Relaxed structures: GaN/In0.0625Al0.9375N on GaN(0001)

Each layer is strained to the substrate's lattice, and an alloy is one quasirandom cell.

A superlattice of the two layers (Al23Ga24InN48), relaxed in r2SCAN:
96
Lattice="6.364 0 0 -3.182 5.5114 0 0 0 30.4601" pbc="T T T"
N 0 1.837 0.627
N 3.182 1.841 0.647
N -1.594 4.59 0.647
N 1.595 4.591 0.647
Ga 1.588 0.92 1.279
Ga 4.776 0.92 1.279
Ga 0 3.671 1.279
Ga 3.182 3.674 1.293
N 1.59 0.919 3.243
N 4.774 0.919 3.243
N 0 3.673 3.243
N 3.182 3.674 3.251
Ga 0 1.837 3.875
Ga 3.182 1.836 3.875
Ga -1.59 4.593 3.874
Ga 1.59 4.593 3.874
N 0 1.837 5.839
N 3.182 1.836 5.839
N -1.59 4.593 5.839
N 1.591 4.593 5.839
Ga 1.591 0.919 6.47
Ga 4.773 0.919 6.47
Ga 0 3.674 6.47
Ga 3.182 3.674 6.468
N 1.591 0.919 8.434
N 4.773 0.919 8.434
N 0 3.674 8.435
N 3.182 3.674 8.433
Ga 0 1.837 9.064
Ga 3.182 1.837 9.064
Ga -1.591 4.593 9.065
Ga 1.591 4.593 9.065
N 0 1.837 11.029
N 3.182 1.837 11.029
N -1.591 4.593 11.029
N 1.591 4.593 11.029
Ga 1.591 0.919 11.659
Ga 4.773 0.919 11.659
Ga 0 3.674 11.659
Ga 3.182 3.674 11.661
N 1.591 0.919 13.623
N 4.773 0.919 13.623
N 0 3.674 13.623
N 3.182 3.674 13.625
Ga 0 1.837 14.256
Ga 3.182 1.836 14.257
Ga -1.59 4.593 14.257
Ga 1.59 4.593 14.257
N 0 1.837 16.225
N 3.182 1.836 16.225
N -1.59 4.594 16.225
N 1.59 4.594 16.225
Al 1.59 0.919 16.783
Al 4.774 0.919 16.783
Al 0 3.673 16.783
Al 3.182 3.674 16.774
N 1.588 0.92 18.678
N 4.775 0.92 18.678
N 0 3.672 18.678
N 3.182 3.674 18.661
Al 3.182 1.843 19.234
Al -1.597 4.59 19.234
Al 1.596 4.59 19.234
Al 0 1.837 19.257
N 3.182 1.848 21.121
N -1.6 4.588 21.121
N 1.6 4.588 21.121
N 0 1.837 21.165
Al 1.613 0.906 21.691
Al 4.751 0.906 21.691
Al 0 3.7 21.691
Al 3.182 3.674 21.719
N 1.719 0.845 23.569
N 4.645 0.845 23.569
N 3.182 3.674 23.641
N 0 3.823 23.569
In 0 1.837 24.227
Al 3.182 1.824 24.214
Al -1.58 4.599 24.214
Al 1.579 4.6 24.214
N 3.182 1.833 26.133
N -1.588 4.595 26.133
N 1.587 4.595 26.133
N 0 1.837 26.351
Al 3.182 3.674 26.713
Al 1.609 0.908 26.767
Al 4.755 0.908 26.767
Al 0 3.695 26.767
N 3.182 3.674 28.621
N 1.606 0.91 28.654
N 4.758 0.91 28.654
N 0 3.691 28.654
Al 0 1.837 29.183
Al 3.182 1.839 29.217
Al -1.593 4.591 29.217
Al 1.593 4.591 29.217
